Relaxed structures: Pm-3m KMgH3(100) on I-4 ZnIn2Se4(100)

4 cells of KMgH3(100) on 1 of ZnIn2Se4(100), with [011] along [010]; the film is strained by +2.8% and +1.5% in the plane and −0.9% along its normal. The learned potential PET-MAD placed the film on the substrate, for up to three pairs of terminations. DFT then relaxed up to 6 Å on each side of the interface, with the rest of the substrate held and the rest of the film rigid, and the same atoms of each slab alone.

The interface (60 H, 16 In, 20 K, 20 Mg, 32 Se and 8 Zn atoms), relaxed in r2SCAN+rVV10:
156
Lattice="5.7044 0 0 0 11.5475 0 0 0 60.48" pbc="T T F"
Se 4.326 10.201 7.711
Se 1.536 7.035 7.759
In 0.022 8.534 9.075
Zn 2.514 6.176 9.669
In 3.219 11.057 9.759
Se 1.354 4.264 10.634
Se 4.468 1.53 10.756
Se 4.177 7.357 10.907
Se 1.326 9.952 11.005
Zn 0.011 0.024 12.292
In 2.836 2.9 12.275
In 5.69 5.774 12.279
Se 4.202 10.03 13.506
Se 1.624 7.292 13.627
Se 1.229 1.518 13.779
Se 4.354 4.256 13.901
In 2.852 0 15.129
Zn 2.852 5.774 15.129
In 0 8.661 15.129
Se 1.35 4.256 16.358
Se 4.476 1.518 16.479
Se 4.081 7.292 16.632
Se 1.502 10.03 16.753
Zn 0 0 17.982
In 2.852 2.887 17.982
In 0 5.774 17.982
Se 4.202 10.03 19.21
Se 1.624 7.292 19.332
Se 1.229 1.518 19.484
Se 4.354 4.256 19.605
In 2.852 0 20.834
Zn 2.852 5.774 20.834
In 0 8.661 20.834
Se 1.35 4.256 22.062
Se 4.476 1.518 22.184
Se 4.081 7.292 22.336
Se 1.502 10.03 22.457
Zn 0 0 23.686
In 2.852 2.887 23.686
In 0 5.774 23.686
Se 4.202 10.03 24.915
Se 1.624 7.292 25.036
Se 1.218 1.501 25.184
Se 4.329 4.295 25.314
In 2.812 11.478 26.517
Zn 2.801 5.843 26.567
In 5.66 8.601 26.564
Se 1.456 4.2 27.755
Se 4.322 1.499 27.865
Se 4.082 7.259 28.128
Se 1.459 9.997 28.208
In 4.941 4.846 28.903
Zn 0.338 0.421 29.05
In 2.914 3.01 29.625
Se 1.356 1.414 30.927
H 4.505 2.949 31.905
Se 3.903 4.251 32.245
K 1.114 9.675 32.813
H 3.937 9.492 32.991
K 1.043 3.692 33.228
Mg 3.911 9.487 34.838
H 2.405 2.316 35.029
H 5.347 2.305 35.005
H 2.378 8.027 34.987
H 5.377 8.019 35.026
H 2.391 10.984 34.994
H 5.402 10.979 35.003
Mg 3.876 3.762 35.068
H 2.383 5.17 35.056
H 5.37 5.16 35.098
Mg 1.037 0.824 35.205
Mg 1.022 6.648 35.236
H 3.882 9.5 36.949
K 3.883 0.802 36.956
H 3.873 3.721 37.013
K 3.877 6.66 36.98
K 1.036 9.507 36.977
H 1.026 0.86 37.074
K 1.024 3.728 37.052
H 1.037 6.614 37.092
Mg 1.028 0.843 38.997
H 2.454 2.287 38.997
H 5.307 2.287 38.997
Mg 3.88 3.73 38.997
H 2.454 5.173 38.997
H 5.307 5.173 38.997
Mg 1.028 6.617 38.997
H 2.454 8.06 38.997
H 5.307 8.06 38.997
Mg 3.88 9.504 38.997
H 2.454 10.947 38.997
H 5.307 10.947 38.997
H 1.028 0.843 40.966
K 3.88 0.843 40.966
K 1.028 3.73 40.966
H 3.88 3.73 40.966
H 1.028 6.617 40.966
K 3.88 6.617 40.966
K 1.028 9.504 40.966
H 3.88 9.504 40.966
Mg 1.028 0.843 42.936
H 2.454 2.287 42.936
H 5.307 2.287 42.936
Mg 3.88 3.73 42.936
H 2.454 5.173 42.936
H 5.307 5.173 42.936
Mg 1.028 6.617 42.936
H 2.454 8.06 42.936
H 5.307 8.06 42.936
Mg 3.88 9.504 42.936
H 2.454 10.947 42.936
H 5.307 10.947 42.936
H 1.028 0.843 44.906
K 3.88 0.843 44.906
K 1.028 3.73 44.906
H 3.88 3.73 44.906
H 1.028 6.617 44.906
K 3.88 6.617 44.906
K 1.028 9.504 44.906
H 3.88 9.504 44.906
Mg 1.028 0.843 46.876
H 2.454 2.287 46.876
H 5.307 2.287 46.876
Mg 3.88 3.73 46.876
H 2.454 5.173 46.876
H 5.307 5.173 46.876
Mg 1.028 6.617 46.876
H 2.454 8.06 46.876
H 5.307 8.06 46.876
Mg 3.88 9.504 46.876
H 2.454 10.947 46.876
H 5.307 10.947 46.876
H 3.88 3.731 48.763
H 3.88 9.505 48.763
H 1.026 0.844 48.891
K 3.88 0.842 48.852
K 1.025 3.728 48.9
H 1.026 6.618 48.891
K 3.88 6.616 48.852
K 1.025 9.502 48.9
Mg 3.88 3.727 50.613
Mg 3.88 9.501 50.613
H 2.539 2.302 50.818
H 5.215 2.304 50.823
H 2.542 5.153 50.823
H 5.215 5.152 50.817
H 2.539 8.076 50.818
H 5.215 8.078 50.823
H 2.542 10.927 50.823
H 5.215 10.926 50.817
Mg 1.028 0.836 50.953
Mg 1.028 6.61 50.953
K 3.878 0.843 52.739
K 3.878 6.617 52.739
H 1.02 0.835 52.818
H 1.02 6.609 52.818

The strained slab of Pm-3m KMgH3(100) alone (60 H, 20 K and 20 Mg atoms), relaxed in r2SCAN+rVV10:
100
Lattice="5.7044 0 0 0 11.5475 0 0 0 33.6" pbc="T T F"
H 3.854 3.65 6.902
H 3.854 9.424 6.902
K 1.004 3.658 6.983
K 1.004 9.431 6.983
Mg 3.856 3.655 8.774
Mg 3.856 9.429 8.774
H 2.342 2.196 8.897
H 5.371 2.196 8.895
H 2.341 5.117 8.896
H 5.371 5.116 8.896
H 2.342 7.97 8.897
H 5.371 7.969 8.895
H 2.341 10.89 8.896
H 5.371 10.89 8.896
Mg 1.004 0.769 9.125
Mg 1.004 6.543 9.125
K 3.857 0.77 10.834
H 3.857 3.657 10.83
K 3.857 6.543 10.834
H 3.857 9.431 10.83
K 1.004 3.657 10.884
K 1.004 9.431 10.884
H 1.004 0.771 10.969
H 1.004 6.545 10.969
Mg 1.005 0.771 12.86
H 2.432 2.214 12.86
H 5.284 2.214 12.86
Mg 3.858 3.658 12.86
H 2.432 5.101 12.86
H 5.284 5.101 12.86
Mg 1.005 6.545 12.86
H 2.432 7.988 12.86
H 5.284 7.988 12.86
Mg 3.858 9.431 12.86
H 2.432 10.875 12.86
H 5.284 10.875 12.86
H 1.005 0.771 14.83
K 3.858 0.771 14.83
K 1.005 3.658 14.83
H 3.858 3.658 14.83
H 1.005 6.545 14.83
K 3.858 6.545 14.83
K 1.005 9.431 14.83
H 3.858 9.431 14.83
Mg 1.005 0.771 16.8
H 2.432 2.214 16.8
H 5.284 2.214 16.8
Mg 3.858 3.658 16.8
H 2.432 5.101 16.8
H 5.284 5.101 16.8
Mg 1.005 6.545 16.8
H 2.432 7.988 16.8
H 5.284 7.988 16.8
Mg 3.858 9.431 16.8
H 2.432 10.875 16.8
H 5.284 10.875 16.8
H 1.005 0.771 18.77
K 3.858 0.771 18.77
K 1.005 3.658 18.77
H 3.858 3.658 18.77
H 1.005 6.545 18.77
K 3.858 6.545 18.77
K 1.005 9.431 18.77
H 3.858 9.431 18.77
Mg 1.005 0.771 20.739
H 2.432 2.214 20.739
H 5.284 2.214 20.739
Mg 3.858 3.658 20.739
H 2.432 5.101 20.739
H 5.284 5.101 20.739
Mg 1.005 6.545 20.739
H 2.432 7.988 20.739
H 5.284 7.988 20.739
Mg 3.858 9.431 20.739
H 2.432 10.875 20.739
H 5.284 10.875 20.739
H 3.857 3.659 22.627
H 3.857 9.433 22.627
K 3.857 0.769 22.715
K 3.857 6.543 22.715
H 1.004 0.772 22.755
K 1.003 3.656 22.764
H 1.004 6.546 22.755
K 1.003 9.43 22.764
Mg 3.857 3.655 24.476
Mg 3.857 9.428 24.476
H 2.517 2.229 24.682
H 5.192 2.232 24.687
H 2.519 5.08 24.687
H 5.192 5.08 24.681
H 2.517 8.003 24.682
H 5.192 8.006 24.687
H 2.519 10.854 24.687
H 5.192 10.854 24.681
Mg 1.005 0.764 24.817
Mg 1.005 6.538 24.817
K 3.855 0.771 26.602
K 3.855 6.545 26.602
H 0.997 0.763 26.681
H 0.997 6.537 26.681
